Relaxed structures: Ba2LaNbO6

In Ba2LaNbO6, every Ba atom was replaced by Mg, Ca or Pb. Each began in the structure of Ba2LaNbO6, and the atoms and the lattice relaxed within its symmetry.

Ba2LaNbO6 (I4/m), relaxed in HSE06:
{"group": "I4/m", "cell": {"a": 6.062, "c": 8.729}, "sites": [["Ba", "4d", 0, 0.5, 0.25], ["La", "2a", 0, 0, 0], ["Nb", "2b", 0, 0, 0.5], ["O", "4e", 0, 0, 0.2713], ["O", "8h", 0.1745, 0.7213, 0.5]]}

Ba2LaNbO6 (I4/m), relaxed in r2SCAN+rVV10:
{"group": "I4/m", "cell": {"a": 6.05, "c": 8.746}, "sites": [["Ba", "4d", 0, 0.5, 0.25], ["La", "2a", 0, 0, 0], ["Nb", "2b", 0, 0, 0.5], ["O", "4e", 0, 0, 0.2709], ["O", "8h", 0.1731, 0.7188, 0.5]]}

Mg2LaNbO6 (I4/m), unstable to distortion according to a learned potential, relaxed in PBEsol:
{"group": "I4/m", "cell": {"a": 5.774, "c": 8.211}, "sites": [["La", "2a", 0, 0, 0], ["Mg", "4d", 0, 0.5, 0.25], ["Nb", "2b", 0, 0, 0.5], ["O", "4e", 0, 0, 0.2672], ["O", "8h", 0.1259, 0.6757, 0.5]]}

Mg2LaNbO6 (I4/m), unstable to distortion according to a learned potential, relaxed in r2SCAN:
{"group": "I4/m", "cell": {"a": 5.809, "c": 8.218}, "sites": [["La", "2a", 0, 0, 0], ["Mg", "4d", 0, 0.5, 0.25], ["Nb", "2b", 0, 0, 0.5], ["O", "4e", 0, 0, 0.2674], ["O", "8h", 0.1245, 0.6766, 0.5]]}

Mg2LaNbO6 (I4/m), unstable to distortion according to a learned potential, relaxed in r2SCAN+rVV10:
{"group": "I4/m", "cell": {"a": 5.789, "c": 8.215}, "sites": [["La", "2a", 0, 0, 0], ["Mg", "4d", 0, 0.5, 0.25], ["Nb", "2b", 0, 0, 0.5], ["O", "4e", 0, 0, 0.2674], ["O", "8h", 0.1244, 0.676, 0.5]]}

Ca2LaNbO6 (I4/m), unstable to distortion according to a learned potential, relaxed in PBEsol:
{"group": "I4/m", "cell": {"a": 5.801, "c": 8.466}, "sites": [["Ca", "4d", 0, 0.5, 0.25], ["La", "2a", 0, 0, 0], ["Nb", "2b", 0, 0, 0.5], ["O", "4e", 0, 0, 0.2676], ["O", "8h", 0.1364, 0.6849, 0.5]]}

Ca2LaNbO6 (I4/m), unstable to distortion according to a learned potential, relaxed in r2SCAN+rVV10:
{"group": "I4/m", "cell": {"a": 5.814, "c": 8.495}, "sites": [["Ca", "4d", 0, 0.5, 0.25], ["La", "2a", 0, 0, 0], ["Nb", "2b", 0, 0, 0.5], ["O", "4e", 0, 0, 0.268], ["O", "8h", 0.1359, 0.6856, 0.5]]}

Pb2LaNbO6 (I4/m), unstable to distortion according to a learned potential, relaxed in PBEsol:
{"group": "I4/m", "cell": {"a": 5.909, "c": 8.653}, "sites": [["La", "2a", 0, 0, 0], ["Nb", "2b", 0, 0, 0.5], ["O", "4e", 0, 0, 0.2698], ["O", "8h", 0.1503, 0.698, 0.5], ["Pb", "4d", 0, 0.5, 0.25]]}

Pb2LaNbO6 (I4/m), unstable to distortion according to a learned potential, relaxed in r2SCAN:
{"group": "I4/m", "cell": {"a": 5.951, "c": 8.686}, "sites": [["La", "2a", 0, 0, 0], ["Nb", "2b", 0, 0, 0.5], ["O", "4e", 0, 0, 0.2704], ["O", "8h", 0.1504, 0.6998, 0.5], ["Pb", "4d", 0, 0.5, 0.25]]}

Pb2LaNbO6 (I4/m), unstable to distortion according to a learned potential, relaxed in r2SCAN+rVV10:
{"group": "I4/m", "cell": {"a": 5.922, "c": 8.675}, "sites": [["La", "2a", 0, 0, 0], ["Nb", "2b", 0, 0, 0.5], ["O", "4e", 0, 0, 0.2702], ["O", "8h", 0.1495, 0.6984, 0.5], ["Pb", "4d", 0, 0.5, 0.25]]}

Pb2LaNbO6 (I4/m), held on the lattice of Ba2LaNbO6, relaxed in HSE06:
{"group": "I4/m", "cell": {"a": 6.062, "c": 8.729}, "sites": [["La", "2a", 0, 0, 0], ["Nb", "2b", 0, 0, 0.5], ["O", "4e", 0, 0, 0.2713], ["O", "8h", 0.1548, 0.7064, 0.5], ["Pb", "4d", 0, 0.5, 0.25]]}

Pb2LaNbO6 (I4/m), held on the lattice of Ba2LaNbO6, relaxed in PBEsol:
{"group": "I4/m", "cell": {"a": 6.022, "c": 8.714}, "sites": [["La", "2a", 0, 0, 0], ["Nb", "2b", 0, 0, 0.5], ["O", "4e", 0, 0, 0.2704], ["O", "8h", 0.1534, 0.7028, 0.5], ["Pb", "4d", 0, 0.5, 0.25]]}

Pb2LaNbO6 (I4/m), held on the lattice of Ba2LaNbO6, relaxed in r2SCAN:
{"group": "I4/m", "cell": {"a": 6.076, "c": 8.764}, "sites": [["La", "2a", 0, 0, 0], ["Nb", "2b", 0, 0, 0.5], ["O", "4e", 0, 0, 0.2711], ["O", "8h", 0.1537, 0.7048, 0.5], ["Pb", "4d", 0, 0.5, 0.25]]}

Pb2LaNbO6 (I4/m), held on the lattice of Ba2LaNbO6, relaxed in r2SCAN+rVV10:
{"group": "I4/m", "cell": {"a": 6.05, "c": 8.746}, "sites": [["La", "2a", 0, 0, 0], ["Nb", "2b", 0, 0, 0.5], ["O", "4e", 0, 0, 0.2709], ["O", "8h", 0.153, 0.7037, 0.5], ["Pb", "4d", 0, 0.5, 0.25]]}
